Relaxed structures from a DFT study of these cases:
- a 2-atom Pd cluster on Si(111), with one H on each top Si atom
- a single Pd adatom on Si(111), with one H on each top Si atom
- a 3-atom Pd cluster on Si(111), with one H on each top Si atom

They can include metastable forms and reference structures, such as a clean host or a free molecule. Learned potentials proposed many of the starting structures, and made any amorphous part.

A slab (H18PdSi54), relaxed in r2SCAN+rVV10 with the first 27 atoms held:
73
Lattice="11.531 0 0 -5.7655 9.9861 0 0 0 28.5" pbc="T T F"
H 1.922 1.11 2
H 5.766 1.11 2
H 9.609 1.11 2
H 0 4.438 2
H 3.844 4.438 2
H 7.687 4.438 2
H -1.922 7.767 2
H 1.922 7.767 2
H 5.766 7.767 2
Si 1.922 1.11 3.496
Si 5.766 1.11 3.496
Si 9.609 1.11 3.496
Si 0 4.438 3.496
Si 3.844 4.438 3.496
Si 7.687 4.438 3.496
Si -1.922 7.767 3.496
Si 1.922 7.767 3.496
Si 5.766 7.767 3.496
Si 0 0 4.28
Si 3.844 0 4.28
Si 7.687 0 4.28
Si -1.922 3.329 4.28
Si 1.922 3.329 4.28
Si 5.766 3.329 4.28
Si -3.844 6.657 4.28
Si 0 6.657 4.28
Si 3.844 6.657 4.28
Si -1.921 3.329 6.6
Si 1.936 3.332 6.629
Si 5.752 3.332 6.629
Si 0.009 6.668 6.629
Si 3.844 6.657 6.631
Si 7.678 6.668 6.629
Si 1.917 9.973 6.629
Si 5.77 9.972 6.629
Si 3.844 0 6.659
Si 0 2.219 7.356
Si 7.688 2.219 7.355
Si -1.922 5.547 7.356
Si 1.924 5.55 7.422
Si 5.763 5.55 7.422
Si 3.843 8.873 7.421
Si 3.844 2.223 7.459
Si -3.846 8.875 7.459
Si 0.002 8.875 7.46
Si -0.043 2.244 9.68
Si 7.733 2.245 9.68
Si -1.921 5.495 9.68
Si 3.846 2.289 9.826
Si 1.925 5.552 9.777
Si 5.762 5.55 9.776
Si -3.903 8.84 9.826
Si 0.056 8.844 9.826
Si 3.842 8.872 9.776
Si 9.61 1.119 10.492
Si -0.007 4.433 10.492
Si 7.696 4.433 10.492
Si 1.786 1.188 10.584
Si 5.901 1.194 10.582
Si 3.843 4.477 10.578
Si -1.927 7.608 10.582
Si 5.732 7.748 10.578
Si 1.95 7.75 10.578
Pd 3.845 0 10.696
H 9.61 1.178 11.986
H -0.059 4.403 11.986
H 7.748 4.403 11.986
H 1.577 1.308 12.067
H 6.104 1.317 12.065
H 3.844 4.511 12.072
H -1.932 7.37 12.065
H 1.982 7.732 12.073
H 5.702 7.73 12.072

A slab (H18PdSi54), relaxed in PBEsol with the first 27 atoms held:
73
Lattice="11.531 0 0 -5.7655 9.9861 0 0 0 28.5" pbc="T T F"
H 1.922 1.11 2
H 5.766 1.11 2
H 9.609 1.11 2
H 0 4.438 2
H 3.844 4.438 2
H 7.687 4.438 2
H -1.922 7.767 2
H 1.922 7.767 2
H 5.766 7.767 2
Si 1.922 1.11 3.496
Si 5.766 1.11 3.496
Si 9.609 1.11 3.496
Si 0 4.438 3.496
Si 3.844 4.438 3.496
Si 7.687 4.438 3.496
Si -1.922 7.767 3.496
Si 1.922 7.767 3.496
Si 5.766 7.767 3.496
Si 0 0 4.28
Si 3.844 0 4.28
Si 7.687 0 4.28
Si -1.922 3.329 4.28
Si 1.922 3.329 4.28
Si 5.766 3.329 4.28
Si -3.844 6.657 4.28
Si 0 6.657 4.28
Si 3.844 6.657 4.28
Si -1.922 3.329 6.598
Si 1.937 3.332 6.625
Si 5.75 3.332 6.625
Si 0.011 6.669 6.625
Si 3.844 6.657 6.627
Si 7.677 6.669 6.625
Si 1.917 9.971 6.625
Si 5.77 9.971 6.625
Si 3.844 0 6.655
Si 0.001 2.219 7.347
Si 7.687 2.219 7.347
Si -1.922 5.549 7.347
Si 1.924 5.55 7.416
Si 5.763 5.549 7.416
Si 3.843 8.873 7.416
Si 3.844 2.221 7.455
Si -3.846 8.875 7.455
Si 0.001 8.876 7.455
Si -0.045 2.245 9.668
Si 7.735 2.246 9.668
Si -1.921 5.493 9.669
Si 3.845 2.289 9.817
Si 1.926 5.551 9.768
Si 5.761 5.55 9.768
Si -3.903 8.841 9.817
Si 0.057 8.843 9.818
Si 3.843 8.871 9.768
Si 9.61 1.117 10.481
Si -0.006 4.433 10.482
Si 7.695 4.434 10.481
Si 1.786 1.188 10.57
Si 5.901 1.192 10.569
Si 3.843 4.477 10.569
Si -1.926 7.608 10.569
Si 1.952 7.749 10.569
Si 5.732 7.748 10.569
Pd 3.845 0 10.685
H 9.61 1.179 11.987
H -0.06 4.403 11.987
H 7.749 4.403 11.986
H 1.575 1.309 12.064
H 6.109 1.316 12.063
H 3.844 4.511 12.075
H -1.929 7.367 12.063
H 1.984 7.731 12.075
H 5.702 7.73 12.075

A slab (H18PdSi54), relaxed in rev-vdW-DF2 with the first 27 atoms held:
73
Lattice="11.531 0 0 -5.7655 9.9861 0 0 0 28.5" pbc="T T F"
H 1.922 1.11 2
H 5.766 1.11 2
H 9.609 1.11 2
H 0 4.438 2
H 3.844 4.438 2
H 7.687 4.438 2
H -1.922 7.767 2
H 1.922 7.767 2
H 5.766 7.767 2
Si 1.922 1.11 3.496
Si 5.766 1.11 3.496
Si 9.609 1.11 3.496
Si 0 4.438 3.496
Si 3.844 4.438 3.496
Si 7.687 4.438 3.496
Si -1.922 7.767 3.496
Si 1.922 7.767 3.496
Si 5.766 7.767 3.496
Si 0 0 4.28
Si 3.844 0 4.28
Si 7.687 0 4.28
Si -1.922 3.329 4.28
Si 1.922 3.329 4.28
Si 5.766 3.329 4.28
Si -3.844 6.657 4.28
Si 0 6.657 4.28
Si 3.844 6.657 4.28
Si -1.922 3.329 6.607
Si 1.938 3.332 6.636
Si 5.75 3.332 6.637
Si 0.01 6.669 6.636
Si 3.844 6.657 6.638
Si 7.677 6.669 6.636
Si 1.917 9.971 6.636
Si 5.77 9.971 6.636
Si 3.844 0 6.667
Si 0.001 2.219 7.369
Si 7.687 2.219 7.369
Si -1.922 5.548 7.369
Si 1.924 5.55 7.439
Si 5.763 5.549 7.439
Si 3.843 8.873 7.439
Si 3.844 2.221 7.478
Si -3.845 8.875 7.478
Si 0.001 8.876 7.479
Si -0.046 2.246 9.699
Si 7.736 2.247 9.699
Si -1.921 5.492 9.699
Si 1.926 5.551 9.801
Si 5.761 5.55 9.801
Si 3.843 8.871 9.801
Si 3.845 2.289 9.851
Si -3.904 8.84 9.851
Si 0.058 8.843 9.851
Si 9.61 1.118 10.523
Si -0.007 4.433 10.523
Si 7.695 4.434 10.523
Si 1.781 1.19 10.615
Si 5.906 1.195 10.614
Si 3.843 4.476 10.613
Si -1.926 7.603 10.614
Si 1.952 7.749 10.613
Si 5.732 7.748 10.613
Pd 3.845 0 10.749
H 9.61 1.179 12.028
H -0.06 4.403 12.028
H 7.748 4.403 12.027
H 1.564 1.315 12.107
H 6.12 1.322 12.106
H 3.844 4.51 12.117
H -1.929 7.354 12.105
H 1.983 7.732 12.118
H 5.703 7.731 12.117

A slab (H18Pd2Si54), relaxed in r2SCAN+rVV10 with the first 27 atoms held:
74
Lattice="11.531 0 0 -5.7655 9.9861 0 0 0 28.5" pbc="T T F"
H 1.922 1.11 2
H 5.766 1.11 2
H 9.609 1.11 2
H 0 4.438 2
H 3.844 4.438 2
H 7.687 4.438 2
H -1.922 7.767 2
H 1.922 7.767 2
H 5.766 7.767 2
Si 1.922 1.11 3.496
Si 5.766 1.11 3.496
Si 9.609 1.11 3.496
Si 0 4.438 3.496
Si 3.844 4.438 3.496
Si 7.687 4.438 3.496
Si -1.922 7.767 3.496
Si 1.922 7.767 3.496
Si 5.766 7.767 3.496
Si 0 0 4.28
Si 3.844 0 4.28
Si 7.687 0 4.28
Si -1.922 3.329 4.28
Si 1.922 3.329 4.28
Si 5.766 3.329 4.28
Si -3.844 6.657 4.28
Si 0 6.657 4.28
Si 3.844 6.657 4.28
Si -1.91 3.334 6.636
Si 1.902 3.345 6.643
Si 5.758 3.329 6.603
Si -3.839 6.671 6.634
Si -0.001 6.657 6.638
Si 3.829 6.666 6.631
Si -1.938 9.978 6.631
Si 1.912 9.98 6.629
Si 0.003 0.015 6.653
Si 3.834 2.224 7.377
Si 7.68 2.226 7.369
Si 5.76 5.546 7.371
Si -1.926 5.553 7.434
Si -0.017 8.877 7.426
Si 3.839 8.888 7.42
Si -0.005 2.229 7.489
Si 1.915 5.564 7.469
Si -3.854 8.881 7.471
Si 3.879 2.239 9.708
Si 7.626 2.239 9.698
Si 5.774 5.463 9.698
Si 3.832 8.758 9.748
Si -1.924 5.548 9.792
Si 1.914 5.549 9.847
Si -3.817 8.852 9.84
Si -0.036 8.871 9.78
Si 0.015 2.292 9.868
Si 5.755 1.109 10.524
Si 3.854 4.427 10.536
Si 7.682 4.417 10.522
Si 2.042 1.186 10.628
Si 9.474 1.22 10.586
Si -0.012 4.48 10.618
Si 5.754 7.588 10.57
Si -1.923 7.751 10.596
Si 1.867 7.778 10.561
Pd 11.502 0.003 10.761
Pd 3.08 9.355 11.946
H 5.757 1.161 12.018
H 3.922 4.39 12.03
H 7.629 4.392 12.016
H 2.267 1.306 12.108
H -0.043 4.513 12.113
H 5.707 7.375 12.059
H -1.889 7.742 12.091
H 9.138 1.233 12.16
H 1.879 7.906 12.153

A slab (H18Pd2Si54), relaxed in r2SCAN+rVV10 with the first 27 atoms held:
74
Lattice="11.531 0 0 -5.7655 9.9861 0 0 0 28.5" pbc="T T F"
H 1.922 1.11 2
H 5.766 1.11 2
H 9.609 1.11 2
H 0 4.438 2
H 3.844 4.438 2
H 7.687 4.438 2
H -1.922 7.767 2
H 1.922 7.767 2
H 5.766 7.767 2
Si 1.922 1.11 3.496
Si 5.766 1.11 3.496
Si 9.609 1.11 3.496
Si 0 4.438 3.496
Si 3.844 4.438 3.496
Si 7.687 4.438 3.496
Si -1.922 7.767 3.496
Si 1.922 7.767 3.496
Si 5.766 7.767 3.496
Si 0 0 4.28
Si 3.844 0 4.28
Si 7.687 0 4.28
Si -1.922 3.329 4.28
Si 1.922 3.329 4.28
Si 5.766 3.329 4.28
Si -3.844 6.657 4.28
Si 0 6.657 4.28
Si 3.844 6.657 4.28
Si 3.862 0.001 6.628
Si 7.688 0.006 6.633
Si -1.918 3.345 6.625
Si 1.932 3.324 6.63
Si 5.765 3.334 6.631
Si 0.007 6.645 6.638
Si 3.843 6.648 6.629
Si 7.691 6.646 6.628
Si 5.746 9.983 6.614
Si -3.848 8.882 7.341
Si 0 2.215 7.381
Si 3.853 2.217 7.432
Si 7.694 2.235 7.401
Si 1.929 5.54 7.43
Si 5.766 5.549 7.428
Si 0.018 8.86 7.426
Si 3.828 8.862 7.412
Si -1.916 5.555 7.451
Si -0.018 2.187 9.716
Si 7.714 2.278 9.745
Si -3.918 8.903 9.655
Si 3.813 2.252 9.792
Si 1.966 5.514 9.78
Si -1.922 5.551 9.818
Si 5.759 5.564 9.784
Si 3.85 8.879 9.756
Si -0.26 9.033 9.75
Si 1.9 1.098 10.502
Si 9.594 1.104 10.509
Si 5.772 1.227 10.482
Si 5.767 7.802 10.49
Si 0.015 4.346 10.554
Si 3.85 4.437 10.558
Si 7.684 4.47 10.561
Si -2.106 7.842 10.577
Pd 0.125 6.835 10.708
Si 2.377 7.583 10.973
Pd 0.991 9.327 11.699
H 1.865 1.047 11.996
H 5.855 1.093 12.043
H 9.618 1.118 12.006
H 0.012 4.198 12.047
H 5.828 7.858 11.983
H 3.847 4.422 12.052
H 7.664 4.425 12.056
H -2.294 7.988 12.057
H 3.137 7.072 12.16

A slab (H18Pd2Si54), relaxed in PBEsol with the first 27 atoms held:
74
Lattice="11.531 0 0 -5.7655 9.9861 0 0 0 28.5" pbc="T T F"
H 1.922 1.11 2
H 5.766 1.11 2
H 9.609 1.11 2
H 0 4.438 2
H 3.844 4.438 2
H 7.687 4.438 2
H -1.922 7.767 2
H 1.922 7.767 2
H 5.766 7.767 2
Si 1.922 1.11 3.496
Si 5.766 1.11 3.496
Si 9.609 1.11 3.496
Si 0 4.438 3.496
Si 3.844 4.438 3.496
Si 7.687 4.438 3.496
Si -1.922 7.767 3.496
Si 1.922 7.767 3.496
Si 5.766 7.767 3.496
Si 0 0 4.28
Si 3.844 0 4.28
Si 7.687 0 4.28
Si -1.922 3.329 4.28
Si 1.922 3.329 4.28
Si 5.766 3.329 4.28
Si -3.844 6.657 4.28
Si 0 6.657 4.28
Si 3.844 6.657 4.28
Si 3.863 0.003 6.625
Si 7.688 0.007 6.629
Si -1.916 3.346 6.622
Si 1.937 3.318 6.628
Si 5.765 3.335 6.63
Si 0.006 6.637 6.631
Si 3.842 6.647 6.625
Si 7.691 6.645 6.627
Si 5.743 9.983 6.612
Si -3.848 8.882 7.332
Si 0 2.216 7.376
Si 3.858 2.215 7.44
Si 7.696 2.237 7.394
Si 1.928 5.535 7.416
Si 5.765 5.551 7.424
Si 0.019 8.852 7.405
Si 3.826 8.861 7.408
Si -1.917 5.554 7.451
Si -3.924 8.905 9.644
Si -0.023 2.188 9.709
Si 7.722 2.296 9.734
Si -0.276 9.043 9.716
Si 3.814 2.253 9.802
Si 1.963 5.516 9.76
Si -1.913 5.557 9.817
Si 5.755 5.572 9.778
Si 3.837 8.884 9.751
Si 1.896 1.099 10.495
Si 9.587 1.108 10.504
Si 5.789 1.232 10.466
Si 5.756 7.81 10.482
Si 0.025 4.348 10.553
Si 3.847 4.448 10.552
Si 7.685 4.486 10.555
Si -2.107 7.848 10.572
Pd 0.121 6.836 10.671
Si 2.378 7.573 10.971
Pd 0.988 9.334 11.654
H 1.853 1.042 12
H 5.907 1.027 12.046
H 9.615 1.125 12.012
H 5.818 7.863 11.987
H 0.038 4.187 12.055
H 7.662 4.433 12.06
H 3.832 4.45 12.058
H 3.164 7.024 12.139
H -2.286 8.01 12.062

A slab (H18Pd2Si54), relaxed in rev-vdW-DF2 with the first 27 atoms held:
74
Lattice="11.531 0 0 -5.7655 9.9861 0 0 0 28.5" pbc="T T F"
H 1.922 1.11 2
H 5.766 1.11 2
H 9.609 1.11 2
H 0 4.438 2
H 3.844 4.438 2
H 7.687 4.438 2
H -1.922 7.767 2
H 1.922 7.767 2
H 5.766 7.767 2
Si 1.922 1.11 3.496
Si 5.766 1.11 3.496
Si 9.609 1.11 3.496
Si 0 4.438 3.496
Si 3.844 4.438 3.496
Si 7.687 4.438 3.496
Si -1.922 7.767 3.496
Si 1.922 7.767 3.496
Si 5.766 7.767 3.496
Si 0 0 4.28
Si 3.844 0 4.28
Si 7.687 0 4.28
Si -1.922 3.329 4.28
Si 1.922 3.329 4.28
Si 5.766 3.329 4.28
Si -3.844 6.657 4.28
Si 0 6.657 4.28
Si 3.844 6.657 4.28
Si 3.864 0.001 6.636
Si 7.687 0.006 6.641
Si -1.919 3.346 6.633
Si 1.932 3.325 6.638
Si 5.764 3.335 6.639
Si 0.007 6.645 6.647
Si 3.842 6.647 6.637
Si 7.691 6.645 6.636
Si 5.743 9.982 6.622
Si -0.001 2.216 7.396
Si 3.853 2.216 7.449
Si 7.694 2.236 7.418
Si 1.928 5.541 7.448
Si 5.766 5.549 7.445
Si -3.848 8.882 7.353
Si 0.02 8.858 7.447
Si 3.826 8.861 7.429
Si -1.916 5.556 7.469
Si -0.022 2.183 9.737
Si -3.924 8.905 9.673
Si 3.81 2.252 9.815
Si 7.714 2.28 9.768
Si 1.966 5.515 9.804
Si -1.923 5.551 9.843
Si 5.758 5.564 9.809
Si 3.842 8.878 9.781
Si -0.266 9.037 9.777
Si 1.897 1.098 10.533
Si 9.59 1.103 10.543
Si 5.772 1.232 10.516
Si 5.763 7.804 10.521
Si 0.016 4.342 10.588
Si 3.85 4.437 10.593
Si 7.683 4.472 10.597
Si -2.114 7.843 10.611
Pd 0.123 6.835 10.756
Si 2.38 7.582 11.021
Pd 0.984 9.329 11.751
H 1.861 1.046 12.037
H 9.624 1.122 12.05
H 5.828 7.861 12.024
H 5.853 1.1 12.089
H 0.016 4.181 12.089
H 3.845 4.421 12.097
H 7.663 4.427 12.101
H -2.312 7.992 12.098
H 3.155 7.057 12.202

A slab (H18Pd3Si54), relaxed in r2SCAN+rVV10 with the first 27 atoms held:
75
Lattice="11.531 0 0 -5.7655 9.9861 0 0 0 28.5" pbc="T T F"
H 1.922 1.11 2
H 5.766 1.11 2
H 9.609 1.11 2
H 0 4.438 2
H 3.844 4.438 2
H 7.687 4.438 2
H -1.922 7.767 2
H 1.922 7.767 2
H 5.766 7.767 2
Si 1.922 1.11 3.496
Si 5.766 1.11 3.496
Si 9.609 1.11 3.496
Si 0 4.438 3.496
Si 3.844 4.438 3.496
Si 7.687 4.438 3.496
Si -1.922 7.767 3.496
Si 1.922 7.767 3.496
Si 5.766 7.767 3.496
Si 0 0 4.28
Si 3.844 0 4.28
Si 7.687 0 4.28
Si -1.922 3.329 4.28
Si 1.922 3.329 4.28
Si 5.766 3.329 4.28
Si -3.844 6.657 4.28
Si 0 6.657 4.28
Si 3.844 6.657 4.28
Si -1.913 3.324 6.619
Si 1.941 3.345 6.634
Si 5.763 3.321 6.612
Si -3.839 6.663 6.612
Si 0.01 6.66 6.637
Si 3.819 6.672 6.642
Si -1.914 9.982 6.631
Si 1.925 9.976 6.637
Si 5.761 9.962 6.634
Si 5.76 5.551 7.34
Si 0.029 2.203 7.353
Si 3.848 2.212 7.411
Si 7.688 2.217 7.384
Si -1.919 5.548 7.384
Si -3.836 8.876 7.411
Si 0.003 8.875 7.439
Si 1.913 5.55 7.482
Si 3.837 8.883 7.482
Si -0.237 2.356 9.643
Si 7.625 2.245 9.718
Si 5.775 5.543 9.656
Si -1.975 5.589 9.718
Si 3.916 2.226 9.753
Si -3.813 8.81 9.753
Si -0.013 8.884 9.8
Si 1.905 5.582 9.864
Si 3.805 8.874 9.864
Si 5.78 1.125 10.544
Si 3.921 4.489 10.55
Si 7.663 4.452 10.491
Si -1.927 7.746 10.544
Si 5.76 7.675 10.55
Si 9.472 1.2 10.59
Si -0.147 4.512 10.59
Si 1.887 7.787 10.629
Pd 0.145 0.163 10.735
Pd 1.854 3.121 10.735
Si 2.39 0.839 10.926
H 5.809 1.168 12.037
Pd -0.543 2.533 12.019
H 7.629 4.472 11.985
H 4.108 4.56 12.036
H 5.792 7.477 12.036
H -1.951 7.701 12.037
H 1.858 7.804 12.123
H 3.017 0.478 12.234
H 9.397 1.606 12.163
H -0.535 4.374 12.164

A slab (H18Pd3Si54), relaxed in PBEsol with the first 27 atoms held:
75
Lattice="11.531 0 0 -5.7655 9.9861 0 0 0 28.5" pbc="T T F"
H 1.922 1.11 2
H 5.766 1.11 2
H 9.609 1.11 2
H 0 4.438 2
H 3.844 4.438 2
H 7.687 4.438 2
H -1.922 7.767 2
H 1.922 7.767 2
H 5.766 7.767 2
Si 1.922 1.11 3.496
Si 5.766 1.11 3.496
Si 9.609 1.11 3.496
Si 0 4.438 3.496
Si 3.844 4.438 3.496
Si 7.687 4.438 3.496
Si -1.922 7.767 3.496
Si 1.922 7.767 3.496
Si 5.766 7.767 3.496
Si 0 0 4.28
Si 3.844 0 4.28
Si 7.687 0 4.28
Si -1.922 3.329 4.28
Si 1.922 3.329 4.28
Si 5.766 3.329 4.28
Si -3.844 6.657 4.28
Si 0 6.657 4.28
Si 3.844 6.657 4.28
Si -1.91 3.322 6.62
Si 1.947 3.349 6.628
Si 5.767 3.32 6.61
Si -3.836 6.66 6.61
Si 0.012 6.66 6.635
Si 3.817 6.673 6.638
Si -1.914 9.981 6.627
Si 1.925 9.975 6.635
Si 5.761 9.954 6.628
Si 0.038 2.197 7.33
Si 5.759 5.552 7.328
Si 3.851 2.213 7.402
Si 7.691 2.215 7.383
Si -1.917 5.547 7.383
Si -3.835 8.873 7.401
Si 0.002 8.875 7.436
Si 1.913 5.551 7.481
Si 3.836 8.882 7.481
Si -0.236 2.355 9.613
Si 5.771 5.545 9.642
Si 3.907 2.232 9.74
Si 7.617 2.247 9.717
Si -1.982 5.595 9.717
Si -3.824 8.816 9.74
Si -0.018 8.887 9.794
Si 1.902 5.584 9.86
Si 3.803 8.876 9.86
Si 5.766 1.126 10.538
Si 3.92 4.492 10.544
Si 7.658 4.455 10.483
Si 5.757 7.674 10.543
Si -1.936 7.759 10.538
Si 9.471 1.202 10.579
Si -0.15 4.512 10.579
Si 1.884 7.789 10.622
Pd 0.132 0.155 10.717
Pd 1.854 3.137 10.716
Si 2.375 0.848 10.919
H 5.786 1.169 12.043
Pd -0.543 2.533 11.979
H 7.621 4.477 11.989
H 4.123 4.567 12.039
H 5.794 7.462 12.038
H -1.963 7.719 12.043
H 1.855 7.806 12.128
H 3.017 0.477 12.231
H 9.418 1.649 12.173
H -0.562 4.335 12.173

A slab (H18Pd3Si54), relaxed in rev-vdW-DF2 with the first 27 atoms held:
75
Lattice="11.531 0 0 -5.7655 9.9861 0 0 0 28.5" pbc="T T F"
H 1.922 1.11 2
H 5.766 1.11 2
H 9.609 1.11 2
H 0 4.438 2
H 3.844 4.438 2
H 7.687 4.438 2
H -1.922 7.767 2
H 1.922 7.767 2
H 5.766 7.767 2
Si 1.922 1.11 3.496
Si 5.766 1.11 3.496
Si 9.609 1.11 3.496
Si 0 4.438 3.496
Si 3.844 4.438 3.496
Si 7.687 4.438 3.496
Si -1.922 7.767 3.496
Si 1.922 7.767 3.496
Si 5.766 7.767 3.496
Si 0 0 4.28
Si 3.844 0 4.28
Si 7.687 0 4.28
Si -1.922 3.329 4.28
Si 1.922 3.329 4.28
Si 5.766 3.329 4.28
Si -3.844 6.657 4.28
Si 0 6.657 4.28
Si 3.844 6.657 4.28
Si -1.91 3.322 6.627
Si 1.942 3.344 6.643
Si 5.763 3.321 6.62
Si -3.838 6.663 6.62
Si 0.013 6.658 6.645
Si 3.818 6.672 6.65
Si -1.912 9.98 6.639
Si 1.927 9.975 6.645
Si 5.762 9.96 6.643
Si 0.031 2.201 7.372
Si 3.849 2.211 7.428
Si 7.689 2.217 7.397
Si -1.919 5.547 7.397
Si 5.759 5.552 7.353
Si -3.834 8.877 7.428
Si 1.915 5.548 7.502
Si 0.005 8.873 7.456
Si 3.84 8.883 7.502
Si 7.621 2.25 9.736
Si -0.259 2.369 9.668
Si 5.769 5.546 9.675
Si -1.981 5.589 9.736
Si 3.919 2.227 9.778
Si -3.813 8.808 9.778
Si -0.008 8.881 9.824
Si 1.906 5.576 9.892
Si 3.811 8.877 9.892
Si 7.657 4.456 10.519
Si 5.784 1.123 10.574
Si 9.462 1.198 10.623
Si -0.15 4.522 10.623
Si 3.922 4.485 10.582
Si -1.924 7.744 10.574
Si 5.764 7.676 10.582
Si 1.893 7.784 10.663
Pd 0.163 0.185 10.797
Pd 1.843 3.095 10.796
Si 2.431 0.816 10.981
H 7.622 4.476 12.023
H 5.818 1.169 12.077
Pd -0.569 2.548 12.092
H 4.118 4.559 12.077
H 5.797 7.47 12.077
H -1.947 7.692 12.077
H 9.37 1.6 12.204
H -0.545 4.4 12.205
H 1.86 7.802 12.167
H 3.085 0.438 12.281
